Relaxed structures: amorphous C at 3.394 g/cm³

A learned potential made each cell by melting and quenching, and DFT then relaxed it at 0 K.

A cell of the glass, at a fixed density (C100), relaxed in r2SCAN+rVV10:
100
Lattice="8.376 0 0 0 8.376 0 0 0 8.376" pbc="T T T"
C 6.459 3.306 0.075
C 8.268 5.142 0.143
C 3.008 4.22 0.158
C 2.536 5.72 0.169
C 8.253 1.655 0.272
C 5.717 5.839 0.497
C 5.503 0.017 0.583
C 7.356 6.366 0.643
C 1.644 3.347 0.677
C 4.291 7.602 0.788
C 3.297 1.445 0.884
C 5.73 4.384 0.869
C 7.274 2.528 1.022
C 4.51 2.369 1.107
C 4.203 3.845 1.113
C 0.521 4.373 1.33
C 0.931 7.936 1.27
C 0.654 1.106 1.462
C 3.495 0.134 1.636
C 6.28 0.233 1.638
C 2.003 2.091 1.565
C 2.352 6.077 1.628
C 4.776 6.438 1.563
C 8.349 6.838 1.884
C 2.253 7.574 1.922
C 6.672 1.569 2.005
C 7.789 3.563 2.027
C 6.591 4.438 2.111
C 0.954 5.591 2.192
C 3.632 5.745 2.34
C 5.164 2.109 2.509
C 3.928 4.325 2.456
C 8.031 1.393 2.726
C 5.607 6.587 2.735
C 6.39 7.814 2.842
C 6.349 5.372 3.007
C 4.381 0.879 3.061
C 2.322 2.436 3.077
C 7.812 7.429 3.24
C 8.107 2.751 3.292
C 4.702 3.428 3.396
C 3.215 3.535 3.421
C 2.349 7.436 3.42
C 8.342 0.333 3.638
C 3.549 6.468 3.671
C 3.163 1.294 3.845
C 0.837 5.503 3.753
C 5.434 0.019 3.901
C 1.046 2.882 3.884
C 4.883 7.015 3.985
C 2.22 0.275 4.061
C 7.997 6.306 4.329
C 1.689 6.55 4.275
C 6.754 5.487 4.39
C 1.212 4.249 4.491
C 2.681 4.242 4.639
C 0.956 0.548 4.687
C 7.162 2.825 4.822
C 5.098 3.86 4.812
C 3.274 5.557 4.905
C 1.032 1.981 5.057
C 6.595 4.196 5.14
C 5.525 6.283 5.071
C 6.009 2.001 5.193
C 3.509 1.593 5.306
C 6.178 0.623 5.356
C 4.606 5.166 5.379
C 4.757 2.544 5.602
C 2.301 6.433 5.676
C 8.149 2.251 5.813
C 8.313 6.738 5.778
C 2.235 2.184 5.889
C 0.469 8.227 5.911
C 2.519 3.672 6.07
C 1.09 4.303 6.066
C 7.678 0.79 6.21
C 3.818 0.407 6.418
C 1.107 5.794 6.402
C 5.326 0.113 6.497
C 5.711 7.007 6.453
C 6.556 4.757 6.598
C 7.136 6.61 6.696
C 2.844 7.598 6.661
C 4.839 4.902 6.804
C 0.16 3.309 6.855
C 1.498 8.333 7.042
C 1.922 1.521 7.208
C 4.302 2.578 7.169
C 3.626 3.889 7.179
C 4.92 6.175 7.518
C 3.328 1.423 7.642
C 7.449 4.094 7.571
C 7.365 0.606 7.696
C 5.868 0.818 7.798
C 0.928 2.502 7.911
C 1.146 5.975 7.897
C 3.576 6.811 7.932
C 7.679 7.402 7.94
C 5.385 2.283 8.117
C 0.818 7.486 8.144

A cell of the glass, at a fixed density (C100), relaxed in r2SCAN+rVV10:
100
Lattice="8.376 0 0 0 8.376 0 0 0 8.376" pbc="T T T"
C 6.24 1.902 0.175
C 7.609 6.898 0.237
C 4.996 2.698 0.304
C 3.929 4.788 0.378
C 2.399 6.915 0.356
C 2.663 0.027 0.614
C 3.804 6.267 0.56
C 6.566 4.752 0.702
C 6.315 6.305 0.679
C 4.047 0.434 0.866
C 2.821 2.583 0.873
C 5.205 4.139 0.922
C 1.551 4.695 0.929
C 4.076 1.933 1.209
C 2.905 4.07 1.202
C 0.469 2.482 1.309
C 0.427 0.216 1.365
C 1.56 6.252 1.429
C 0.144 7.093 1.559
C 1.818 0.55 1.713
C 1.811 2.047 1.724
C 6.508 1.358 1.764
C 0.562 3.963 1.766
C 7.544 4.414 1.878
C 8.009 1.377 2.036
C 3.935 6.693 2.018
C 4.392 8.133 2.104
C 6.266 6.791 2.228
C 4.971 4.395 2.397
C 5.853 8.291 2.369
C 3.503 4.159 2.611
C 4.225 1.915 2.718
C 2.507 6.403 2.66
C 7.658 6.75 2.72
C 5.022 5.921 2.773
C 5.683 1.98 2.984
C 7.189 3.769 2.994
C 3.737 0.595 3.147
C 2.262 0.327 3.153
C 1.99 2.56 3.151
C 5.854 3.508 3.276
C 1.056 3.727 3.28
C 3.401 2.936 3.432
C 2.924 5.243 3.441
C 8.301 1.484 3.518
C 5.916 0.612 3.779
C 2.2 7.393 3.8
C 1.478 1.38 3.855
C 8.203 3.075 3.861
C 4.182 5.825 4.116
C 7.823 7.285 4.124
C 7.359 0.497 4.282
C 1.8 4.74 4.289
C 4.404 0.235 4.436
C 5.888 4.005 4.662
C 0.88 7.226 4.693
C 3.677 7.204 4.671
C 3.681 3.4 4.953
C 4.589 4.663 5.019
C 6.838 6.524 5.111
C 1.134 5.796 5.2
C 1.723 1.353 5.295
C 6.884 5.041 5.331
C 8.37 3.224 5.391
C 2.339 3.836 5.459
C 3.889 1.028 5.644
C 7.622 0.816 5.727
C 8.326 4.767 5.731
C 0.814 0.247 5.805
C 5.953 3.007 5.794
C 4.436 2.436 5.937
C 1.359 2.718 5.865
C 7.302 2.353 6.132
C 6.129 7.161 6.061
C 3.541 7.058 6.161
C 2.211 6.149 6.383
C 4.849 5.004 6.495
C 6.725 0.027 6.614
C 6.172 4.366 6.598
C 4.931 6.461 6.722
C 3.684 0.103 6.839
C 2.461 4.717 6.771
C 1.227 0.016 7.227
C 3.793 4.376 7.343
C 0.018 4.873 7.266
C 1.376 2.794 7.4
C 4.005 2.858 7.355
C 1.457 6.883 7.473
C 2.522 0.655 7.641
C 7.341 2.644 7.73
C 1.344 4.288 7.734
C 0.136 6.243 7.687
C 2.674 2.208 7.82
C 7.127 4.19 7.762
C 6.069 0.598 7.85
C 7.335 8.23 7.985
C 4.779 8.318 8.049
C 0.224 0.585 8.232
C 0.273 2.144 8.214
C 4.994 6.814 8.2

A cell of the glass, at a fixed density (C100), relaxed in r2SCAN+rVV10:
100
Lattice="8.376 0 0 0 8.376 0 0 0 8.376" pbc="T T T"
C 2.993 3.378 0.008
C 4.536 0.832 0.063
C 4.438 3.592 0.092
C 6.89 0.454 0.185
C 2.15 0.141 0.286
C 0.821 0.857 0.332
C 0.994 4.636 0.27
C 6.526 2.126 0.511
C 2.839 6.199 0.534
C 0.373 6.904 0.48
C 7.124 4.696 0.627
C 7.606 3.266 0.698
C 2.428 4.71 0.703
C 5.373 6.558 0.685
C 5.663 8.335 0.786
C 3.293 0.899 0.945
C 8.12 8.284 0.852
C 1.044 2.16 0.953
C 1.829 7.203 0.993
C 2.556 2.309 1.083
C 0.028 5.496 1.113
C 4.089 6.565 1.282
C 5.873 5.17 1.435
C 4.625 4.084 1.514
C 6.056 2.038 2.025
C 0.127 2.831 2.001
C 3.127 4.375 2.063
C 5.614 0.553 2.178
C 7.963 8.189 2.327
C 4.163 0.191 2.427
C 2.627 3.013 2.395
C 1.85 7.474 2.549
C 5.002 3.004 2.603
C 0.23 5.645 2.64
C 4.192 6.988 2.679
C 7.39 2.317 2.824
C 6.085 5.295 2.918
C 1.975 0.516 3.042
C 0.487 7.186 3.007
C 6.719 0.036 3.069
C 1.227 3.322 3.077
C 7.868 1.016 3.277
C 3.598 2.313 3.312
C 2.738 5.098 3.362
C 7.452 5.111 3.434
C 2.959 6.606 3.351
C 3.355 0.815 3.46
C 1.268 4.869 3.459
C 5.631 3.921 3.623
C 5.407 6.456 3.612
C 7.125 3.525 3.851
C 0.858 0.906 4.007
C 6.261 7.662 4.195
C 1.367 2.474 4.446
C 0.541 7.779 4.502
C 2.981 2.711 4.632
C 3.237 4.173 4.689
C 3.682 0.125 4.83
C 4.749 4.319 4.812
C 7.698 5.806 4.753
C 3.037 7.083 4.763
C 0.848 5.51 4.885
C 5.132 5.751 4.922
C 5.274 0.151 4.99
C 7.579 7.277 5.027
C 1.584 6.92 5.234
C 7.525 3.188 5.308
C 5.731 1.507 5.619
C 0.617 3.206 5.636
C 6.53 5.461 5.602
C 7.143 1.853 5.679
C 4.019 6.349 5.703
C 1.098 4.604 5.967
C 3.417 2.187 6.097
C 2.55 4.362 6.089
C 3.259 0.704 6.236
C 5.238 3.84 6.201
C 6.696 4.109 6.203
C 5.636 0.279 6.406
C 4.893 2.449 6.439
C 7.845 1.082 6.506
C 3.402 5.321 6.679
C 1.711 7.167 6.737
C 7.533 7.204 6.653
C 6.608 6.099 6.928
C 2.013 0.222 7.017
C 1.069 2.633 6.991
C 2.537 3.072 6.96
C 4.219 7.068 7.034
C 4.376 0.15 7.118
C 6.958 0.107 7.086
C 0.793 1.169 7.151
C 4.636 4.716 7.333
C 0.457 5.17 7.267
C 0.448 6.694 7.343
C 2.924 6.457 7.45
C 7.297 4.885 7.459
C 5.293 6.166 7.624
C 5.173 2.277 8.059
C 0.555 3.196 8.351

A cell of the glass, at a fixed density (C100), relaxed in r2SCAN+rVV10:
100
Lattice="8.376 0 0 0 8.376 0 0 0 8.376" pbc="T T T"
C 7.487 6.497 0.047
C 4.555 8.239 0.324
C 5.329 1.204 0.398
C 0.541 6.099 0.359
C 0.994 1.24 0.611
C 4.096 2.096 0.683
C 0.59 4.448 0.663
C 1.9 3.715 0.77
C 3.128 0.04 0.923
C 3.26 5.859 0.862
C 4.34 3.546 0.988
C 4.78 5.943 0.969
C 7.408 2.261 1.238
C 6.788 3.62 1.157
C 5.257 7.285 1.23
C 6.758 7.044 1.318
C 0.402 0.065 1.393
C 6.503 1.172 1.54
C 1.434 2.424 1.504
C 3.026 4.421 1.453
C 7.407 8.355 1.531
C 1.057 7.049 1.591
C 2.671 7.049 1.642
C 3.507 1.231 1.791
C 8.048 4.252 1.837
C 5.496 3.779 1.973
C 0.125 2.828 2.154
C 5.298 5.224 2.253
C 2.389 1.907 2.502
C 6.523 6.025 2.597
C 4.893 7.648 2.679
C 4.546 0.689 2.788
C 5.815 1.427 2.853
C 7.78 5.317 2.945
C 0.359 6.643 2.949
C 3.016 4.487 2.995
C 3.607 6.832 3.054
C 1.74 0.832 3.305
C 5.454 2.835 3.276
C 4.198 5.371 3.315
C 2.829 3.021 3.477
C 0.316 2.714 3.564
C 6.221 7.123 3.609
C 7.753 7.524 3.913
C 0.6 1.351 4.023
C 1.898 4.975 4.021
C 1.35 6.451 4.008
C 4.069 0.926 4.136
C 4.077 2.491 4.117
C 1.498 3.465 4.181
C 2.686 7.231 4.228
C 6.401 1.182 4.273
C 2.696 0.349 4.372
C 7.736 0.559 4.417
C 7.544 4.711 4.425
C 6.457 2.634 4.614
C 7.815 3.261 4.585
C 4.713 5.171 4.869
C 5.24 0.464 5.029
C 5.626 7.37 4.993
C 0.279 6.837 5.09
C 6.114 4.727 5.249
C 2.437 5.165 5.404
C 0.974 1.593 5.49
C 4.157 2.945 5.527
C 0.785 3.02 5.513
C 4.562 6.435 5.516
C 3.103 6.598 5.518
C 8.227 5.517 5.574
C 5.723 3.293 5.742
C 3.629 4.334 5.743
C 2.316 0.926 5.78
C 8.19 0.754 5.93
C 1.127 5.106 6.35
C 6.9 5.597 6.271
C 6.43 7.006 6.314
C 3.587 1.724 6.399
C 0.413 7.818 6.356
C 4.81 0.789 6.472
C 1.035 3.654 6.823
C 5.109 6.636 6.919
C 2.948 7.232 6.88
C 1.887 8.28 6.901
C 5.85 3.122 7.24
C 7.351 0.967 7.267
C 3.433 4.413 7.252
C 7.496 7.665 7.255
C 4.351 7.847 7.265
C 5.875 1.52 7.398
C 1.406 5.817 7.617
C 2.345 3.377 7.687
C 6.762 5.324 7.744
C 3.056 2.001 7.8
C 2.828 5.818 7.806
C 8.365 3.452 7.888
C 4.705 4.09 7.935
C 6.951 3.885 8.01
C 5.314 5.504 8
C 2.176 0.741 8.213
C 8.185 1.915 8.316

A cell of the glass, at a fixed density (C100), relaxed in r2SCAN+rVV10:
100
Lattice="8.376 0 0 0 8.376 0 0 0 8.376" pbc="T T T"
C 4.147 3.993 0.002
C 4.333 0.414 0.066
C 5.794 2.325 0.087
C 6.222 5.981 0.132
C 0.486 6.742 0.143
C 0.419 3.469 0.174
C 1.848 6.213 0.263
C 6.651 4.614 0.472
C 2.939 0.419 0.642
C 8.113 2.343 0.791
C 1.567 3.682 0.877
C 2.614 7.372 1.147
C 6.707 8.241 1.064
C 0.883 1.502 1.2
C 1.922 5.037 1.201
C 5.306 0.457 1.25
C 6.71 6.716 1.331
C 3.789 6.464 1.445
C 5.497 1.927 1.508
C 4.231 4.091 1.484
C 8.18 6.615 1.454
C 3.127 1.627 1.831
C 1.809 2.465 1.828
C 6.931 4.256 1.924
C 3.236 5.078 1.884
C 4.203 2.691 1.985
C 7.499 2.877 2.149
C 7.35 0.393 2.345
C 0.622 0.565 2.376
C 1.764 7.771 2.389
C 6.593 1.811 2.52
C 5.576 4.624 2.484
C 1.211 5.328 2.528
C 5.828 6.13 2.559
C 4.573 6.927 2.594
C 4.959 8.313 2.568
C 0.86 6.719 2.724
C 8.211 4.789 2.907
C 3.734 0.78 3.062
C 1.366 2.696 3.28
C 0.02 3.376 3.318
C 2.537 4.913 3.251
C 6.502 8.072 3.447
C 4.006 3.024 3.493
C 2.756 8.14 3.556
C 0.951 1.277 3.74
C 6.496 6.539 3.835
C 5.971 1.805 3.917
C 2.501 3.504 3.911
C 5.098 4.036 3.879
C 3.748 7.064 3.883
C 4.384 1.741 4.05
C 7.828 5.754 4.128
C 3.162 5.779 4.296
C 0.63 6.717 4.267
C 6.663 0.637 4.567
C 6.24 3.071 4.588
C 1.922 0.409 4.653
C 7.719 3.364 4.667
C 8.179 0.921 4.805
C 4.472 5.091 4.826
C 5.514 6.159 5.059
C 0.636 8.033 5.144
C 1.985 6.091 5.152
C 4.64 7.468 5.217
C 7.678 4.846 5.314
C 3.969 1.84 5.488
C 8.311 2.167 5.623
C 2.193 3.588 5.562
C 5.799 0.224 5.749
C 2.878 0.858 5.915
C 6.097 2.815 6.067
C 3.521 3.211 6.133
C 1.71 4.955 6.084
C 6.414 5.377 6.069
C 4.336 4.461 6.193
C 5.178 1.566 6.286
C 1.207 2.667 6.305
C 3.585 7.801 6.315
C 2.32 6.937 6.38
C 0.279 4.931 6.466
C 5.689 4.112 6.633
C 0.813 7.491 6.553
C 7.432 2.522 6.761
C 6.223 7.846 7.025
C 2.121 1.733 7.148
C 0.17 3.588 7.141
C 8.321 6.28 7.147
C 6.814 6.416 7.125
C 2.466 5.751 7.302
C 3.853 5.218 7.522
C 3.484 2.679 7.556
C 4.637 7.652 7.571
C 4.674 1.682 7.692
C 0.498 8.206 7.862
C 7.253 0.259 8.048
C 7.159 1.784 8.076
C 5.674 3.775 8.121
C 1.581 0.871 8.327
C 4.639 6.312 8.33
